Relaxed structures: Ibam Ba2ZnSb2(110) on R-3m YOF(01-12)

2 cells of Ba2ZnSb2(110) on 4 of YOF(01-12), with [001] along [01-1-1]; the film is strained by −4.6% and −4.8% in the plane and +4.5% along its normal. The learned potential PET-MAD placed the film on the substrate, for up to three pairs of terminations. DFT then relaxed up to 6 Å on each side of the interface, with the rest of the substrate held and the rest of the film rigid, and the same atoms of each slab alone.

The interface (32 Ba, 48 F, 48 O, 32 Sb, 48 Y and 16 Zn atoms), relaxed in r2SCAN+rVV10:
224
Lattice="0 6.6469 0 -15.1441 0 0 0 0 60.48" pbc="T T F"
F -13.251 1.251 7.899
F -9.465 1.251 7.899
F -5.679 1.251 7.899
F -1.893 1.251 7.899
O -15.142 4.604 8.04
O -11.356 4.604 8.04
O -7.57 4.604 8.04
O -3.784 4.604 8.04
Y -15.141 2.542 8.787
Y -11.355 2.542 8.787
Y -7.569 2.542 8.787
Y -3.783 2.542 8.787
Y -13.25 5.513 8.802
Y -9.464 5.513 8.802
Y -5.678 5.513 8.802
Y -1.892 5.513 8.802
F -11.358 0.275 9.517
F -7.572 0.275 9.517
F -3.786 0.275 9.517
F 0 0.275 9.517
O -13.249 3.366 9.627
O -9.463 3.366 9.627
O -5.677 3.366 9.627
O -1.891 3.366 9.627
F -15.142 2.275 11.14
F -11.355 2.275 11.14
F -7.569 2.275 11.14
F -3.783 2.275 11.14
O -13.251 5.735 11.056
O -9.464 5.735 11.056
O -5.678 5.735 11.056
O -1.892 5.735 11.056
Y -13.251 3.607 11.844
Y -9.465 3.607 11.844
Y -5.679 3.607 11.844
Y -1.893 3.607 11.844
Y -11.358 6.623 11.918
Y -7.572 6.623 11.918
Y -3.786 6.623 11.918
Y 0 6.623 11.918
F -13.251 1.315 12.613
F -9.464 1.315 12.613
F -5.678 1.315 12.613
F -1.892 1.315 12.613
O -11.358 4.492 12.69
O -7.572 4.492 12.69
O -3.786 4.492 12.69
O 0 4.492 12.69
O -11.358 0.181 14.187
O -7.572 0.181 14.187
O -3.786 0.181 14.187
O 0 0.181 14.187
F -13.251 3.334 14.246
F -9.465 3.334 14.246
F -5.679 3.334 14.246
F -1.893 3.334 14.246
Y -11.358 4.681 14.935
Y -7.572 4.681 14.935
Y -3.786 4.681 14.935
Y 0 4.681 14.935
Y -13.251 1.065 15.037
Y -9.465 1.065 15.037
Y -5.679 1.065 15.037
Y -1.893 1.065 15.037
F -11.358 2.412 15.725
F -7.572 2.412 15.725
F -3.786 2.412 15.725
F 0 2.412 15.725
O -13.251 5.566 15.784
O -9.465 5.566 15.784
O -5.679 5.566 15.784
O -1.893 5.566 15.784
O -13.251 1.259 17.284
O -9.465 1.259 17.284
O -5.679 1.259 17.284
O -1.893 1.259 17.284
F -11.358 4.412 17.343
F -7.572 4.412 17.343
F -3.786 4.412 17.343
F 0 4.412 17.343
Y -13.251 5.76 18.031
Y -9.465 5.76 18.031
Y -5.679 5.76 18.031
Y -1.893 5.76 18.031
Y -11.358 2.143 18.133
Y -7.572 2.143 18.133
Y -3.786 2.143 18.133
Y 0 2.143 18.133
F -13.251 3.491 18.821
F -9.465 3.491 18.821
F -5.679 3.491 18.821
F -1.893 3.491 18.821
O -11.358 6.644 18.88
O -7.572 6.644 18.88
O -3.786 6.644 18.88
O 0 6.644 18.88
O -11.391 2.307 20.403
O -7.577 2.343 20.361
O -3.739 2.344 20.38
O -0.011 2.337 20.42
F -13.288 5.462 20.45
F -9.493 5.482 20.429
F -5.649 5.505 20.424
F -1.859 5.473 20.417
Y -15.139 0.172 21.123
Y -7.565 0.23 21.123
Y -3.796 0.193 21.129
Y -11.36 0.164 21.166
Y -9.498 3.187 21.189
Y -5.649 3.219 21.15
Y -13.265 3.198 21.326
Y -1.877 3.221 21.27
F -7.564 4.62 21.808
F -11.394 4.547 21.928
F -3.723 4.647 21.929
O -13.274 1.02 22.026
O -9.449 1.03 22.019
O -5.665 1.115 21.955
O -1.903 0.983 22.064
F -0.034 4.623 22.073
O -9.44 3.449 23.338
O -5.63 3.504 23.302
O -1.993 3.37 23.479
O -13.201 3.39 23.567
F -11.336 6.484 23.624
F -7.417 6.626 23.595
F -4.029 6.591 23.712
Y -7.549 4.386 24.043
Y -13.066 1.242 24.321
Y -2.141 1.296 24.287
Y -5.723 1.481 24.278
Y -11.244 4.218 24.31
Y -3.818 4.345 24.299
Y -9.367 1.286 24.351
F -14.071 5.849 24.433
Y -0.075 3.968 24.478
O -0.067 1.751 24.72
F -1.766 5.723 24.78
O -11.159 2.214 25.012
O -7.553 2.433 24.95
F -9.363 5.487 25.021
O -3.932 2.359 25.15
F -5.771 5.028 25.427
F -12.72 0.315 26.336
Ba -0.05 0.277 27.078
Ba -7.77 3.806 27.352
Sb -0.309 3.634 27.642
Sb -7.854 0.508 27.789
Ba -11.297 0.534 28.445
Ba -3.782 3.532 28.386
Sb -3.12 0.255 28.744
Sb -10.676 3.84 29.046
Zn -1.182 1.927 29.695
Zn -1.181 5.306 29.688
Zn -8.716 2.082 29.853
Zn -8.722 5.529 29.854
Sb -14.248 0.338 30.468
Sb -6.63 3.78 30.528
Ba -5.959 0.439 30.858
Ba -13.635 3.676 30.879
Sb -1.985 3.66 31.675
Sb -9.446 0.45 31.887
Ba -1.859 0.398 32.622
Ba -9.431 3.722 32.622
Ba -12.496 0.398 33.555
Ba -4.924 3.721 33.555
Sb -4.88 0.388 34.381
Sb -12.452 3.712 34.381
Ba -8.293 0.401 35.272
Ba -0.721 3.724 35.272
Sb -0.052 0.422 35.745
Sb -7.624 3.746 35.745
Zn -5.63 2.052 36.441
Zn -13.202 5.375 36.441
Zn -13.183 2.073 36.454
Zn -5.611 5.396 36.454
Sb -11.19 0.376 37.149
Sb -3.618 3.7 37.149
Ba -2.954 0.4 37.624
Ba -10.526 3.724 37.624
Sb -6.366 0.408 38.513
Sb -13.938 3.732 38.513
Ba -13.894 0.398 39.336
Ba -6.322 3.722 39.336
Ba -9.386 0.398 40.269
Ba -1.814 3.721 40.269
Sb -1.77 0.388 41.095
Sb -9.342 3.712 41.095
Ba -5.183 0.401 41.986
Ba -12.755 3.724 41.986
Sb -12.087 0.422 42.459
Sb -4.515 3.746 42.459
Zn -10.074 2.073 43.168
Zn -2.52 2.052 43.155
Zn -10.092 5.375 43.155
Zn -2.501 5.396 43.168
Sb -8.081 0.376 43.862
Sb -0.508 3.7 43.862
Ba -14.989 0.4 44.339
Ba -7.417 3.724 44.339
Sb -3.256 0.408 45.227
Sb -10.828 3.732 45.227
Ba -10.784 0.398 46.05
Ba -3.212 3.722 46.05
Ba -6.277 0.398 46.983
Ba -13.849 3.721 46.983
Sb -13.821 0.398 47.791
Sb -6.249 3.721 47.791
Ba -2.171 0.4 48.7
Ba -9.743 3.724 48.7
Sb -9.067 0.4 49.153
Sb -1.495 3.724 49.153
Zn -14.629 2.022 49.804
Zn -7.058 2.097 49.802
Zn -7.057 5.346 49.804
Zn -14.63 5.421 49.802
Sb -5.07 0.399 50.569
Sb -12.642 3.722 50.569
Ba -12.021 0.401 50.978
Ba -4.449 3.724 50.978
Sb -0.279 0.396 51.872
Sb -7.851 3.72 51.872
Ba -7.739 0.396 52.512
Ba -0.167 3.72 52.512

The strained slab of Ibam Ba2ZnSb2(110) alone (32 Ba, 32 Sb and 16 Zn atoms), relaxed in r2SCAN+rVV10:
80
Lattice="0 6.6469 0 -15.1441 0 0 0 0 40.32" pbc="T T F"
Ba -0.332 0.373 7.465
Ba -7.904 3.697 7.465
Sb -7.799 0.373 8.093
Sb -0.227 3.697 8.093
Ba -11.197 0.374 8.986
Ba -3.625 3.697 8.987
Sb -3.024 0.373 9.403
Sb -10.596 3.697 9.402
Zn -8.604 2.001 10.151
Zn -1.032 2.07 10.152
Zn -1.032 5.324 10.152
Zn -8.604 5.394 10.152
Sb -14.151 0.373 10.807
Sb -6.579 3.696 10.807
Ba -5.946 0.373 11.258
Ba -13.518 3.696 11.257
Sb -9.41 0.375 12.185
Sb -1.837 3.698 12.186
Ba -1.804 0.374 12.981
Ba -9.376 3.698 12.981
Ba -12.44 0.374 13.914
Ba -4.868 3.697 13.914
Sb -4.824 0.364 14.74
Sb -12.396 3.688 14.74
Ba -8.237 0.377 15.631
Ba -0.665 3.7 15.631
Sb -15.141 0.398 16.104
Sb -7.569 3.722 16.104
Zn -13.127 2.049 16.813
Zn -5.574 2.028 16.8
Zn -13.146 5.351 16.8
Zn -5.555 5.372 16.813
Sb -11.134 0.352 17.508
Sb -3.562 3.676 17.508
Ba -2.899 0.377 17.983
Ba -10.471 3.7 17.983
Sb -6.31 0.385 18.872
Sb -13.882 3.708 18.872
Ba -13.838 0.374 19.695
Ba -6.266 3.698 19.695
Ba -9.331 0.374 20.628
Ba -1.759 3.697 20.628
Sb -1.714 0.364 21.454
Sb -9.286 3.688 21.454
Ba -5.127 0.377 22.345
Ba -12.7 3.7 22.345
Sb -12.031 0.398 22.818
Sb -4.459 3.722 22.818
Zn -10.018 2.049 23.527
Zn -2.464 2.028 23.514
Zn -10.036 5.351 23.514
Zn -2.446 5.372 23.527
Sb -8.025 0.352 24.221
Sb -0.453 3.676 24.221
Ba -14.933 0.377 24.698
Ba -7.361 3.7 24.698
Sb -3.2 0.385 25.586
Sb -10.773 3.708 25.586
Ba -10.729 0.374 26.409
Ba -3.157 3.698 26.409
Ba -6.221 0.374 27.342
Ba -13.793 3.697 27.342
Sb -13.765 0.374 28.15
Sb -6.193 3.697 28.15
Ba -2.115 0.376 29.059
Ba -9.688 3.7 29.059
Sb -9.011 0.376 29.512
Sb -1.439 3.7 29.512
Zn -14.574 1.998 30.163
Zn -7.002 2.073 30.161
Zn -7.002 5.322 30.163
Zn -14.574 5.397 30.161
Sb -5.014 0.375 30.928
Sb -12.586 3.698 30.928
Ba -11.965 0.377 31.337
Ba -4.393 3.7 31.337
Sb -0.223 0.372 32.231
Sb -7.795 3.696 32.231
Ba -7.683 0.373 32.871
Ba -0.111 3.696 32.871
